Relaxed structures from a DFT study of these cases:
- a 2-atom Al cluster on Ag(111)
- a single Al adatom on Ag(111)
- a 3-atom Al cluster on Ag(111)
- a 4-atom Al cluster on Ag(111)
- a 5-atom Al cluster on Ag(111)
- a 6-atom Al cluster on Ag(111)

They can include metastable forms and reference structures, such as a clean host or a free molecule. Learned potentials proposed many of the starting structures, and made any amorphous part.

A slab (Ag64Al), relaxed in r2SCAN+rVV10 with the first 32 atoms held:
65
Lattice="11.5315 0 0 5.7657 9.9866 0 0 0 25.6" pbc="T T F"
Ag 1.441 0.832 2
Ag 4.324 0.832 2
Ag 7.207 0.832 2
Ag 10.09 0.832 2
Ag 2.883 3.329 2
Ag 5.766 3.329 2
Ag 8.649 3.329 2
Ag 11.532 3.329 2
Ag 4.324 5.826 2
Ag 7.207 5.826 2
Ag 10.09 5.826 2
Ag 12.973 5.826 2
Ag 5.766 8.322 2
Ag 8.649 8.322 2
Ag 11.532 8.322 2
Ag 14.414 8.322 2
Ag 2.883 1.664 4.354
Ag 5.766 1.664 4.354
Ag 8.649 1.664 4.354
Ag 11.532 1.664 4.354
Ag 4.324 4.161 4.354
Ag 7.207 4.161 4.354
Ag 10.09 4.161 4.354
Ag 12.973 4.161 4.354
Ag 5.766 6.658 4.354
Ag 8.649 6.658 4.354
Ag 11.532 6.658 4.354
Ag 14.414 6.658 4.354
Ag 7.207 9.154 4.354
Ag 10.09 9.154 4.354
Ag 12.973 9.154 4.354
Ag 15.856 9.154 4.354
Ag 0.006 0 6.667
Ag 2.886 0.004 6.671
Ag 5.766 0 6.668
Ag 8.652 0.005 6.681
Ag 4.332 2.501 6.682
Ag 7.213 2.497 6.681
Ag 10.09 2.497 6.682
Ag 12.971 2.501 6.682
Ag 2.886 4.995 6.679
Ag 5.769 4.989 6.682
Ag 8.652 4.998 6.667
Ag 11.534 4.989 6.682
Ag 7.209 7.491 6.67
Ag 10.095 7.49 6.671
Ag 12.981 7.495 6.683
Ag 15.854 7.495 6.682
Ag 1.456 0.832 9.012
Ag 4.317 0.832 9.012
Ag 7.166 0.808 9.018
Ag 10.14 0.808 9.019
Ag 2.887 3.334 9.008
Ag 5.776 3.327 9.041
Ag 11.529 3.327 9.041
Ag 8.652 3.383 9.019
Ag 4.325 5.826 9.008
Ag 7.208 5.838 9.011
Ag 10.097 5.838 9.012
Ag 12.98 5.826 9.009
Ag 5.778 8.316 9.011
Ag 8.653 8.324 9.006
Ag 11.528 8.316 9.012
Ag 14.419 8.332 9.042
Al 8.653 1.665 10.94

A slab (Ag64Al), relaxed in r2SCAN+rVV10 with the first 32 atoms held:
65
Lattice="11.5315 0 0 5.7657 9.9866 0 0 0 25.6" pbc="T T F"
Ag 1.441 0.832 2
Ag 4.324 0.832 2
Ag 7.207 0.832 2
Ag 10.09 0.832 2
Ag 2.883 3.329 2
Ag 5.766 3.329 2
Ag 8.649 3.329 2
Ag 11.532 3.329 2
Ag 4.324 5.826 2
Ag 7.207 5.826 2
Ag 10.09 5.826 2
Ag 12.973 5.826 2
Ag 5.766 8.322 2
Ag 8.649 8.322 2
Ag 11.532 8.322 2
Ag 14.414 8.322 2
Ag 2.883 1.664 4.354
Ag 5.766 1.664 4.354
Ag 8.649 1.664 4.354
Ag 11.532 1.664 4.354
Ag 4.324 4.161 4.354
Ag 7.207 4.161 4.354
Ag 10.09 4.161 4.354
Ag 12.973 4.161 4.354
Ag 5.766 6.658 4.354
Ag 8.649 6.658 4.354
Ag 11.532 6.658 4.354
Ag 14.414 6.658 4.354
Ag 7.207 9.154 4.354
Ag 10.09 9.154 4.354
Ag 12.973 9.154 4.354
Ag 15.856 9.154 4.354
Ag 0.001 0.002 6.674
Ag 2.884 0 6.676
Ag 5.77 0 6.675
Ag 8.653 0.001 6.674
Ag 1.443 2.499 6.674
Ag 4.327 2.5 6.675
Ag 7.211 2.499 6.673
Ag 10.093 2.492 6.675
Ag 2.884 4.995 6.674
Ag 5.769 4.996 6.673
Ag 8.646 4.998 6.675
Ag 11.539 4.997 6.675
Ag 4.327 7.491 6.68
Ag 7.21 7.49 6.674
Ag 10.093 7.49 6.674
Ag 12.976 7.49 6.674
Ag 1.45 0.843 9.01
Ag 4.326 0.833 9.008
Ag 7.203 0.843 9.009
Ag 10.092 0.825 9.031
Ag 2.88 3.32 9.01
Ag 5.773 3.32 9.009
Ag 8.655 3.332 9.004
Ag 11.53 3.332 9.004
Ag 4.326 5.768 9.021
Ag 7.202 5.831 9.032
Ag 10.092 5.822 9.004
Ag 12.982 5.831 9.032
Ag 8.663 8.324 9.01
Ag 11.522 8.324 9.01
Ag 5.819 8.353 9.022
Ag 14.365 8.353 9.021
Al 4.326 7.491 10.935

A slab (Ag64Al), relaxed in RPBE with the first 32 atoms held:
65
Lattice="11.9102 0 0 5.9551 10.3145 0 0 0 26.4407" pbc="T T F"
Ag 1.488 0.859 2.066
Ag 4.466 0.859 2.066
Ag 7.444 0.859 2.066
Ag 10.421 0.859 2.066
Ag 2.978 3.438 2.066
Ag 5.955 3.438 2.066
Ag 8.933 3.438 2.066
Ag 11.911 3.438 2.066
Ag 4.466 6.017 2.066
Ag 7.444 6.017 2.066
Ag 10.421 6.017 2.066
Ag 13.399 6.017 2.066
Ag 5.955 8.595 2.066
Ag 8.933 8.595 2.066
Ag 11.911 8.595 2.066
Ag 14.887 8.595 2.066
Ag 2.978 1.719 4.497
Ag 5.955 1.719 4.497
Ag 8.933 1.719 4.497
Ag 11.911 1.719 4.497
Ag 4.466 4.298 4.497
Ag 7.444 4.298 4.497
Ag 10.421 4.298 4.497
Ag 13.399 4.298 4.497
Ag 5.955 6.877 4.497
Ag 8.933 6.877 4.497
Ag 11.911 6.877 4.497
Ag 14.887 6.877 4.497
Ag 7.444 9.455 4.497
Ag 10.421 9.455 4.497
Ag 13.399 9.455 4.497
Ag 16.377 9.455 4.497
Ag 2.977 0.003 6.88
Ag 8.932 0.004 6.895
Ag 4.472 2.582 6.893
Ag 7.448 2.576 6.894
Ag 10.417 2.576 6.894
Ag 13.393 2.582 6.893
Ag 5.954 5.15 6.893
Ag 11.91 5.15 6.893
Ag 2.977 5.157 6.886
Ag 8.932 5.159 6.879
Ag 7.441 7.734 6.88
Ag 10.424 7.734 6.88
Ag 13.405 7.739 6.893
Ag 16.37 7.739 6.893
Ag 5.957 10.313 6.879
Ag 11.908 10.313 6.879
Ag 7.398 0.833 9.32
Ag 10.467 0.833 9.32
Ag 1.499 0.856 9.295
Ag 4.456 0.856 9.295
Ag 2.977 3.442 9.292
Ag 5.968 3.43 9.332
Ag 11.897 3.43 9.332
Ag 8.932 3.49 9.32
Ag 4.462 6.014 9.292
Ag 7.441 6.027 9.296
Ag 10.424 6.027 9.295
Ag 13.402 6.014 9.292
Ag 5.963 8.588 9.296
Ag 8.932 8.595 9.29
Ag 11.902 8.588 9.295
Ag 14.887 8.611 9.332
Al 8.933 1.718 11.274

A slab (Ag64Al), relaxed in PBEsol with the first 32 atoms held:
65
Lattice="11.467 0 0 5.7335 9.9307 0 0 0 25.4569" pbc="T T F"
Ag 1.433 0.827 1.989
Ag 4.3 0.827 1.989
Ag 7.167 0.827 1.989
Ag 10.034 0.827 1.989
Ag 2.867 3.31 1.989
Ag 5.734 3.31 1.989
Ag 8.601 3.31 1.989
Ag 11.467 3.31 1.989
Ag 4.3 5.793 1.989
Ag 7.167 5.793 1.989
Ag 10.034 5.793 1.989
Ag 12.901 5.793 1.989
Ag 5.734 8.275 1.989
Ag 8.601 8.275 1.989
Ag 11.467 8.275 1.989
Ag 14.333 8.275 1.989
Ag 2.867 1.655 4.33
Ag 5.734 1.655 4.33
Ag 8.601 1.655 4.33
Ag 11.467 1.655 4.33
Ag 4.3 4.138 4.33
Ag 7.167 4.138 4.33
Ag 10.034 4.138 4.33
Ag 12.901 4.138 4.33
Ag 5.734 6.621 4.33
Ag 8.601 6.621 4.33
Ag 11.467 6.621 4.33
Ag 14.333 6.621 4.33
Ag 7.167 9.103 4.33
Ag 10.034 9.103 4.33
Ag 12.9 9.103 4.33
Ag 15.767 9.103 4.33
Ag 0.006 0 6.627
Ag 2.87 0.004 6.63
Ag 5.734 0 6.627
Ag 8.603 0.005 6.64
Ag 4.308 2.487 6.642
Ag 7.173 2.483 6.64
Ag 10.034 2.483 6.641
Ag 12.899 2.487 6.642
Ag 2.87 4.967 6.638
Ag 5.737 4.962 6.641
Ag 8.603 4.97 6.627
Ag 11.47 4.961 6.642
Ag 7.168 7.449 6.63
Ag 10.039 7.448 6.63
Ag 12.908 7.453 6.642
Ag 15.766 7.453 6.642
Ag 1.448 0.827 8.949
Ag 4.293 0.827 8.949
Ag 2.871 3.316 8.946
Ag 4.301 5.793 8.946
Ag 7.168 5.806 8.948
Ag 10.04 5.805 8.949
Ag 12.907 5.793 8.946
Ag 5.745 8.27 8.948
Ag 8.604 8.278 8.944
Ag 11.463 8.27 8.949
Ag 7.125 0.804 8.955
Ag 10.083 0.803 8.957
Ag 5.744 3.309 8.978
Ag 11.464 3.308 8.979
Ag 8.604 3.364 8.956
Ag 14.338 8.285 8.979
Al 8.605 1.656 10.867

A slab (Ag64Al2), relaxed in r2SCAN+rVV10 with the first 32 atoms held:
66
Lattice="11.5315 0 0 5.7657 9.9866 0 0 0 25.6" pbc="T T F"
Ag 1.441 0.832 2
Ag 4.324 0.832 2
Ag 7.207 0.832 2
Ag 10.09 0.832 2
Ag 2.883 3.329 2
Ag 5.766 3.329 2
Ag 8.649 3.329 2
Ag 11.532 3.329 2
Ag 4.324 5.826 2
Ag 7.207 5.826 2
Ag 10.09 5.826 2
Ag 12.973 5.826 2
Ag 5.766 8.322 2
Ag 8.649 8.322 2
Ag 11.532 8.322 2
Ag 14.414 8.322 2
Ag 2.883 1.664 4.354
Ag 5.766 1.664 4.354
Ag 8.649 1.664 4.354
Ag 11.532 1.664 4.354
Ag 4.324 4.161 4.354
Ag 7.207 4.161 4.354
Ag 10.09 4.161 4.354
Ag 12.973 4.161 4.354
Ag 5.766 6.658 4.354
Ag 8.649 6.658 4.354
Ag 11.532 6.658 4.354
Ag 14.414 6.658 4.354
Ag 7.207 9.154 4.354
Ag 10.09 9.154 4.354
Ag 12.973 9.154 4.354
Ag 15.856 9.154 4.354
Ag 0.03 0 6.651
Ag 2.886 0.015 6.692
Ag 5.774 0.015 6.692
Ag 8.63 0 6.651
Ag 1.443 2.494 6.688
Ag 4.33 2.505 6.696
Ag 7.216 2.495 6.687
Ag 10.096 2.497 6.682
Ag 2.884 4.986 6.683
Ag 5.776 4.986 6.684
Ag 8.654 4.993 6.673
Ag 11.536 4.993 6.672
Ag 4.33 7.499 6.685
Ag 7.212 7.497 6.678
Ag 10.095 7.497 6.668
Ag 12.979 7.497 6.677
Ag 10.096 0.724 8.909
Ag 4.333 0.84 9.031
Ag 2.885 3.335 9.045
Ag 5.779 3.335 9.046
Ag 8.658 3.381 9.034
Ag 11.535 3.38 9.035
Ag 4.332 5.823 9.005
Ag 7.213 5.838 9.009
Ag 10.097 5.85 9.01
Ag 12.981 5.836 9.007
Ag 5.79 8.31 9.032
Ag 8.662 8.329 9.014
Ag 11.533 8.328 9.012
Ag 14.405 8.309 9.03
Ag 1.477 0.831 9.09
Ag 7.191 0.832 9.092
Al 8.785 1.681 10.996
Al 11.421 1.671 10.993

A slab (Ag64Al2), relaxed in r2SCAN+rVV10 with the first 32 atoms held:
66
Lattice="11.5315 0 0 5.7657 9.9866 0 0 0 25.6" pbc="T T F"
Ag 1.441 0.832 2
Ag 4.324 0.832 2
Ag 7.207 0.832 2
Ag 10.09 0.832 2
Ag 2.883 3.329 2
Ag 5.766 3.329 2
Ag 8.649 3.329 2
Ag 11.532 3.329 2
Ag 4.324 5.826 2
Ag 7.207 5.826 2
Ag 10.09 5.826 2
Ag 12.973 5.826 2
Ag 5.766 8.322 2
Ag 8.649 8.322 2
Ag 11.532 8.322 2
Ag 14.414 8.322 2
Ag 2.883 1.664 4.354
Ag 5.766 1.664 4.354
Ag 8.649 1.664 4.354
Ag 11.532 1.664 4.354
Ag 4.324 4.161 4.354
Ag 7.207 4.161 4.354
Ag 10.09 4.161 4.354
Ag 12.973 4.161 4.354
Ag 5.766 6.658 4.354
Ag 8.649 6.658 4.354
Ag 11.532 6.658 4.354
Ag 14.414 6.658 4.354
Ag 7.207 9.154 4.354
Ag 10.09 9.154 4.354
Ag 12.973 9.154 4.354
Ag 15.856 9.154 4.354
Ag 5.804 4.976 6.628
Ag 14.387 4.992 6.636
Ag 15.848 7.529 6.632
Ag 2.89 0.004 6.678
Ag 5.772 0.001 6.688
Ag 8.65 0.003 6.693
Ag 1.457 2.505 6.687
Ag 4.34 2.512 6.7
Ag 7.212 2.5 6.694
Ag 10.091 2.504 6.676
Ag 8.651 4.999 6.694
Ag 11.54 5.004 6.693
Ag 7.206 7.48 6.701
Ag 10.1 7.497 6.686
Ag 12.98 7.495 6.696
Ag 5.773 9.983 6.687
Ag 4.339 5.834 8.782
Ag 1.454 0.839 9.005
Ag 4.329 0.842 9.016
Ag 7.215 0.837 9.032
Ag 10.106 0.841 9.015
Ag 8.672 3.33 9.043
Ag 11.547 3.333 9.011
Ag 10.098 5.834 9.02
Ag 8.649 8.329 9.013
Ag 11.532 8.332 9.043
Ag 5.806 3.309 9.1
Ag 2.907 3.361 9.059
Ag 7.239 5.819 9.109
Ag 12.96 5.838 9.092
Ag 5.758 8.312 9.056
Ag 14.405 8.362 9.086
Al 5.438 5.115 10.997
Al 14.717 6.556 10.984

A slab (Ag64Al2), relaxed in RPBE with the first 32 atoms held:
66
Lattice="11.9102 0 0 5.9551 10.3145 0 0 0 26.4407" pbc="T T F"
Ag 1.488 0.859 2.066
Ag 4.466 0.859 2.066
Ag 7.444 0.859 2.066
Ag 10.421 0.859 2.066
Ag 2.978 3.438 2.066
Ag 5.955 3.438 2.066
Ag 8.933 3.438 2.066
Ag 11.911 3.438 2.066
Ag 4.466 6.017 2.066
Ag 7.444 6.017 2.066
Ag 10.421 6.017 2.066
Ag 13.399 6.017 2.066
Ag 5.955 8.595 2.066
Ag 8.933 8.595 2.066
Ag 11.911 8.595 2.066
Ag 14.887 8.595 2.066
Ag 2.978 1.719 4.497
Ag 5.955 1.719 4.497
Ag 8.933 1.719 4.497
Ag 11.911 1.719 4.497
Ag 4.466 4.298 4.497
Ag 7.444 4.298 4.497
Ag 10.421 4.298 4.497
Ag 13.399 4.298 4.497
Ag 5.955 6.877 4.497
Ag 8.933 6.877 4.497
Ag 11.911 6.877 4.497
Ag 14.887 6.877 4.497
Ag 7.444 9.455 4.497
Ag 10.421 9.455 4.497
Ag 13.399 9.455 4.497
Ag 16.377 9.455 4.497
Ag 2.971 0.016 6.906
Ag 5.961 0.016 6.906
Ag 4.466 2.586 6.904
Ag 7.449 2.573 6.901
Ag 10.421 2.574 6.894
Ag 13.394 2.573 6.901
Ag 2.973 5.145 6.891
Ag 5.959 5.145 6.89
Ag 8.932 5.151 6.884
Ag 11.91 5.15 6.884
Ag 7.443 7.74 6.885
Ag 10.421 7.741 6.877
Ag 13.4 7.74 6.885
Ag 16.376 7.742 6.893
Ag 5.982 10.312 6.857
Ag 14.861 10.312 6.857
Ag 10.421 0.732 9.184
Ag 4.467 0.865 9.312
Ag 2.97 3.441 9.328
Ag 5.962 3.441 9.328
Ag 8.938 3.49 9.336
Ag 11.903 3.489 9.337
Ag 4.466 6.009 9.286
Ag 7.442 6.026 9.287
Ag 10.421 6.041 9.29
Ag 13.4 6.026 9.287
Ag 5.974 8.58 9.313
Ag 8.938 8.602 9.296
Ag 11.905 8.602 9.296
Ag 14.869 8.579 9.313
Ag 1.511 0.859 9.404
Ag 7.423 0.86 9.405
Al 9.094 1.727 11.308
Al 11.755 1.72 11.309

A slab (Ag64Al2), relaxed in PBEsol with the first 32 atoms held:
66
Lattice="11.467 0 0 5.7335 9.9307 0 0 0 25.4569" pbc="T T F"
Ag 1.433 0.827 1.989
Ag 4.3 0.827 1.989
Ag 7.167 0.827 1.989
Ag 10.034 0.827 1.989
Ag 2.867 3.31 1.989
Ag 5.734 3.31 1.989
Ag 8.601 3.31 1.989
Ag 11.467 3.31 1.989
Ag 4.3 5.793 1.989
Ag 7.167 5.793 1.989
Ag 10.034 5.793 1.989
Ag 12.901 5.793 1.989
Ag 5.734 8.275 1.989
Ag 8.601 8.275 1.989
Ag 11.467 8.275 1.989
Ag 14.333 8.275 1.989
Ag 2.867 1.655 4.33
Ag 5.734 1.655 4.33
Ag 8.601 1.655 4.33
Ag 11.467 1.655 4.33
Ag 4.3 4.138 4.33
Ag 7.167 4.138 4.33
Ag 10.034 4.138 4.33
Ag 12.901 4.138 4.33
Ag 5.734 6.621 4.33
Ag 8.601 6.621 4.33
Ag 11.467 6.621 4.33
Ag 14.333 6.621 4.33
Ag 7.167 9.103 4.33
Ag 10.034 9.103 4.33
Ag 12.9 9.103 4.33
Ag 15.767 9.103 4.33
Ag 2.866 0.012 6.648
Ag 5.736 0.012 6.648
Ag 1.431 2.479 6.645
Ag 7.171 2.479 6.645
Ag 10.034 2.481 6.646
Ag 2.863 4.956 6.643
Ag 5.739 4.957 6.643
Ag 8.602 4.965 6.63
Ag 11.467 4.965 6.631
Ag 7.168 7.453 6.636
Ag 10.034 7.453 6.628
Ag 12.901 7.453 6.636
Ag 15.768 7.454 6.643
Ag 5.757 9.929 6.61
Ag 14.311 9.929 6.61
Ag 4.301 2.489 6.653
Ag 10.035 0.721 8.86
Ag 4.301 5.788 8.943
Ag 7.166 5.803 8.947
Ag 10.035 5.814 8.949
Ag 12.903 5.802 8.947
Ag 1.462 0.822 9.022
Ag 4.302 0.833 8.967
Ag 7.143 0.823 9.023
Ag 2.862 3.312 8.984
Ag 5.74 3.313 8.984
Ag 8.601 3.361 8.975
Ag 11.467 3.36 8.976
Ag 5.751 8.262 8.969
Ag 8.607 8.279 8.951
Ag 11.463 8.279 8.951
Ag 14.319 8.261 8.969
Al 8.705 1.672 10.918
Al 11.372 1.665 10.917

A slab (Ag64Al3), relaxed in r2SCAN+rVV10 with the first 32 atoms held:
67
Lattice="11.5315 0 0 5.7657 9.9866 0 0 0 25.6" pbc="T T F"
Ag 1.441 0.832 2
Ag 4.324 0.832 2
Ag 7.207 0.832 2
Ag 10.09 0.832 2
Ag 2.883 3.329 2
Ag 5.766 3.329 2
Ag 8.649 3.329 2
Ag 11.532 3.329 2
Ag 4.324 5.826 2
Ag 7.207 5.826 2
Ag 10.09 5.826 2
Ag 12.973 5.826 2
Ag 5.766 8.322 2
Ag 8.649 8.322 2
Ag 11.532 8.322 2
Ag 14.414 8.322 2
Ag 2.883 1.664 4.354
Ag 5.766 1.664 4.354
Ag 8.649 1.664 4.354
Ag 11.532 1.664 4.354
Ag 4.324 4.161 4.354
Ag 7.207 4.161 4.354
Ag 10.09 4.161 4.354
Ag 12.973 4.161 4.354
Ag 5.766 6.658 4.354
Ag 8.649 6.658 4.354
Ag 11.532 6.658 4.354
Ag 14.414 6.658 4.354
Ag 7.207 9.154 4.354
Ag 10.09 9.154 4.354
Ag 12.973 9.154 4.354
Ag 15.856 9.154 4.354
Ag 0.004 0.002 6.675
Ag 5.769 -0.001 6.684
Ag 4.323 2.496 6.694
Ag 7.216 2.496 6.694
Ag 10.098 2.514 6.666
Ag 12.972 2.514 6.666
Ag 2.884 4.997 6.684
Ag 5.77 5.001 6.694
Ag 8.655 4.997 6.684
Ag 11.535 4.992 6.69
Ag 7.227 7.488 6.666
Ag 10.091 7.493 6.69
Ag 12.979 7.494 6.69
Ag 15.844 7.488 6.666
Ag 8.663 9.977 6.666
Ag 14.407 9.977 6.666
Ag 1.521 0.878 8.946
Ag 10.021 0.879 8.947
Ag 5.772 8.239 8.947
Ag 4.351 0.829 9.039
Ag 7.191 0.829 9.038
Ag 5.771 3.332 9.02
Ag 2.894 3.353 9.038
Ag 8.649 3.353 9.039
Ag 4.314 5.813 9.038
Ag 7.229 5.813 9.039
Ag 10.1 5.831 9.028
Ag 12.973 5.831 9.027
Ag 11.537 8.319 9.027
Ag 11.537 3.367 9.097
Ag 8.684 8.308 9.097
Ag 14.39 8.308 9.096
Al 11.539 1.563 10.994
Al 7.123 9.212 10.994
Al 15.954 9.211 10.993

A slab (Ag64Al3), relaxed in r2SCAN+rVV10 with the first 32 atoms held:
67
Lattice="11.5315 0 0 5.7657 9.9866 0 0 0 25.6" pbc="T T F"
Ag 1.441 0.832 2
Ag 4.324 0.832 2
Ag 7.207 0.832 2
Ag 10.09 0.832 2
Ag 2.883 3.329 2
Ag 5.766 3.329 2
Ag 8.649 3.329 2
Ag 11.532 3.329 2
Ag 4.324 5.826 2
Ag 7.207 5.826 2
Ag 10.09 5.826 2
Ag 12.973 5.826 2
Ag 5.766 8.322 2
Ag 8.649 8.322 2
Ag 11.532 8.322 2
Ag 14.414 8.322 2
Ag 2.883 1.664 4.354
Ag 5.766 1.664 4.354
Ag 8.649 1.664 4.354
Ag 11.532 1.664 4.354
Ag 4.324 4.161 4.354
Ag 7.207 4.161 4.354
Ag 10.09 4.161 4.354
Ag 12.973 4.161 4.354
Ag 5.766 6.658 4.354
Ag 8.649 6.658 4.354
Ag 11.532 6.658 4.354
Ag 14.414 6.658 4.354
Ag 7.207 9.154 4.354
Ag 10.09 9.154 4.354
Ag 12.973 9.154 4.354
Ag 15.856 9.154 4.354
Ag 0.004 0.002 6.688
Ag 5.769 0.021 6.657
Ag 4.321 2.494 6.681
Ag 7.217 2.494 6.681
Ag 10.103 2.504 6.7
Ag 12.967 2.504 6.7
Ag 2.903 4.985 6.657
Ag 5.768 5.003 6.681
Ag 8.634 4.985 6.656
Ag 11.535 4.987 6.66
Ag 7.22 7.497 6.7
Ag 10.087 7.496 6.661
Ag 12.983 7.496 6.662
Ag 15.85 7.497 6.7
Ag 8.652 9.978 6.7
Ag 14.418 9.977 6.7
Ag 1.441 0.832 9.029
Ag 10.1 0.832 9.027
Ag 4.316 0.853 9.041
Ag 7.224 0.853 9.04
Ag 2.897 3.312 9.041
Ag 5.771 3.331 9.006
Ag 8.644 3.312 9.038
Ag 4.351 5.83 9.04
Ag 7.19 5.83 9.038
Ag 10.017 5.783 8.95
Ag 13.055 5.782 8.953
Ag 5.77 8.331 9.027
Ag 11.535 8.414 8.953
Ag 11.537 3.297 9.106
Ag 8.624 8.343 9.106
Ag 14.448 8.342 9.109
Al 11.533 5.102 10.998
Al 10.184 7.437 10.998
Al 12.883 7.438 10.999

A slab (Ag64Al3), relaxed in RPBE with the first 32 atoms held:
67
Lattice="11.9102 0 0 5.9551 10.3145 0 0 0 26.4407" pbc="T T F"
Ag 1.488 0.859 2.066
Ag 4.466 0.859 2.066
Ag 7.444 0.859 2.066
Ag 10.421 0.859 2.066
Ag 2.978 3.438 2.066
Ag 5.955 3.438 2.066
Ag 8.933 3.438 2.066
Ag 11.911 3.438 2.066
Ag 4.466 6.017 2.066
Ag 7.444 6.017 2.066
Ag 10.421 6.017 2.066
Ag 13.399 6.017 2.066
Ag 5.955 8.595 2.066
Ag 8.933 8.595 2.066
Ag 11.911 8.595 2.066
Ag 14.887 8.595 2.066
Ag 2.978 1.719 4.497
Ag 5.955 1.719 4.497
Ag 8.933 1.719 4.497
Ag 11.911 1.719 4.497
Ag 4.466 4.298 4.497
Ag 7.444 4.298 4.497
Ag 10.421 4.298 4.497
Ag 13.399 4.298 4.497
Ag 5.955 6.877 4.497
Ag 8.933 6.877 4.497
Ag 11.911 6.877 4.497
Ag 14.887 6.877 4.497
Ag 7.444 9.455 4.497
Ag 10.421 9.455 4.497
Ag 13.399 9.455 4.497
Ag 16.377 9.455 4.497
Ag 0 0 6.884
Ag 4.462 2.576 6.9
Ag 7.449 2.575 6.9
Ag 10.427 2.596 6.875
Ag 13.393 2.596 6.875
Ag 2.977 5.158 6.891
Ag 5.955 5.162 6.9
Ag 8.933 5.157 6.891
Ag 11.91 5.15 6.905
Ag 7.462 7.732 6.875
Ag 10.416 7.739 6.905
Ag 13.405 7.739 6.906
Ag 16.359 7.732 6.876
Ag 8.945 10.301 6.875
Ag 11.91 10.313 6.891
Ag 14.876 10.301 6.876
Ag 1.575 0.909 9.225
Ag 10.334 0.91 9.225
Ag 5.955 8.494 9.225
Ag 4.489 0.852 9.321
Ag 7.421 0.852 9.321
Ag 5.955 3.438 9.298
Ag 2.983 3.462 9.321
Ag 8.928 3.462 9.32
Ag 4.448 6 9.321
Ag 7.462 6 9.32
Ag 10.426 6.019 9.31
Ag 13.395 6.019 9.31
Ag 11.91 8.591 9.311
Ag 11.91 3.467 9.416
Ag 8.957 8.581 9.416
Ag 14.863 8.581 9.417
Al 11.91 1.576 11.295
Al 7.322 9.526 11.295
Al 16.501 9.527 11.294

A slab (Ag64Al3), relaxed in PBEsol with the first 32 atoms held:
67
Lattice="11.467 0 0 5.7335 9.9307 0 0 0 25.4569" pbc="T T F"
Ag 1.433 0.827 1.989
Ag 4.3 0.827 1.989
Ag 7.167 0.827 1.989
Ag 10.034 0.827 1.989
Ag 2.867 3.31 1.989
Ag 5.734 3.31 1.989
Ag 8.601 3.31 1.989
Ag 11.467 3.31 1.989
Ag 4.3 5.793 1.989
Ag 7.167 5.793 1.989
Ag 10.034 5.793 1.989
Ag 12.901 5.793 1.989
Ag 5.734 8.275 1.989
Ag 8.601 8.275 1.989
Ag 11.467 8.275 1.989
Ag 14.333 8.275 1.989
Ag 2.867 1.655 4.33
Ag 5.734 1.655 4.33
Ag 8.601 1.655 4.33
Ag 11.467 1.655 4.33
Ag 4.3 4.138 4.33
Ag 7.167 4.138 4.33
Ag 10.034 4.138 4.33
Ag 12.901 4.138 4.33
Ag 5.734 6.621 4.33
Ag 8.601 6.621 4.33
Ag 11.467 6.621 4.33
Ag 14.333 6.621 4.33
Ag 7.167 9.103 4.33
Ag 10.034 9.103 4.33
Ag 12.9 9.103 4.33
Ag 15.767 9.103 4.33
Ag 0.001 0 6.639
Ag 10.039 2.498 6.625
Ag 12.896 2.499 6.625
Ag 8.603 4.967 6.643
Ag 11.468 4.964 6.648
Ag 14.332 4.967 6.643
Ag 7.183 7.444 6.625
Ag 10.033 7.449 6.648
Ag 12.903 7.449 6.648
Ag 15.752 7.444 6.626
Ag 8.612 9.919 6.625
Ag 11.468 9.928 6.643
Ag 14.323 9.919 6.626
Ag 4.296 2.48 6.653
Ag 7.172 2.48 6.653
Ag 5.734 4.971 6.653
Ag 1.506 0.869 8.895
Ag 9.963 0.87 8.896
Ag 5.735 8.193 8.896
Ag 4.32 0.822 8.978
Ag 7.148 0.822 8.978
Ag 2.872 3.33 8.978
Ag 5.734 3.31 8.959
Ag 8.597 3.33 8.978
Ag 11.468 3.348 9.033
Ag 4.286 5.779 8.978
Ag 7.183 5.779 8.978
Ag 10.039 5.796 8.967
Ag 12.897 5.796 8.967
Ag 8.633 8.257 9.033
Ag 11.468 8.271 8.967
Ag 14.303 8.258 9.034
Al 11.469 1.57 10.925
Al 7.094 9.148 10.925
Al 15.844 9.147 10.925

A slab (Ag64Al4), relaxed in r2SCAN+rVV10 with the first 32 atoms held:
68
Lattice="11.5315 0 0 5.7657 9.9866 0 0 0 25.6" pbc="T T F"
Ag 1.441 0.832 2
Ag 4.324 0.832 2
Ag 7.207 0.832 2
Ag 10.09 0.832 2
Ag 2.883 3.329 2
Ag 5.766 3.329 2
Ag 8.649 3.329 2
Ag 11.532 3.329 2
Ag 4.324 5.826 2
Ag 7.207 5.826 2
Ag 10.09 5.826 2
Ag 12.973 5.826 2
Ag 5.766 8.322 2
Ag 8.649 8.322 2
Ag 11.532 8.322 2
Ag 14.414 8.322 2
Ag 2.883 1.664 4.354
Ag 5.766 1.664 4.354
Ag 8.649 1.664 4.354
Ag 11.532 1.664 4.354
Ag 4.324 4.161 4.354
Ag 7.207 4.161 4.354
Ag 10.09 4.161 4.354
Ag 12.973 4.161 4.354
Ag 5.766 6.658 4.354
Ag 8.649 6.658 4.354
Ag 11.532 6.658 4.354
Ag 14.414 6.658 4.354
Ag 7.207 9.154 4.354
Ag 10.09 9.154 4.354
Ag 12.973 9.154 4.354
Ag 15.856 9.154 4.354
Ag 11.562 4.962 6.624
Ag 10.078 7.531 6.624
Ag 5.766 0.015 6.668
Ag 4.333 2.501 6.693
Ag 7.215 2.493 6.688
Ag 10.083 2.508 6.714
Ag 12.96 2.488 6.701
Ag 2.896 4.986 6.669
Ag 5.768 5.002 6.69
Ag 8.636 4.986 6.662
Ag 7.214 7.477 6.715
Ag 12.958 7.481 6.707
Ag 15.835 7.492 6.704
Ag 8.635 9.98 6.7
Ag 14.406 9.966 6.704
Ag 17.285 9.978 6.686
Ag 10.163 5.867 8.805
Ag 1.412 0.816 9.036
Ag 7.21 0.85 9.04
Ag 10.069 0.804 9.029
Ag 4.296 0.858 9.037
Ag 2.89 3.292 9.038
Ag 5.769 3.33 9.048
Ag 13.05 5.73 9.009
Ag 4.343 5.818 9.04
Ag 5.733 8.316 9.029
Ag 11.486 8.436 9.009
Ag 8.631 3.311 9.086
Ag 11.524 3.271 9.116
Ag 7.189 5.818 9.092
Ag 8.595 8.347 9.114
Ag 14.388 8.306 9.144
Al 8.805 5.065 11.025
Al 12.752 7.364 11.028
Al 11.48 5.013 11.104
Al 10.078 7.423 11.098
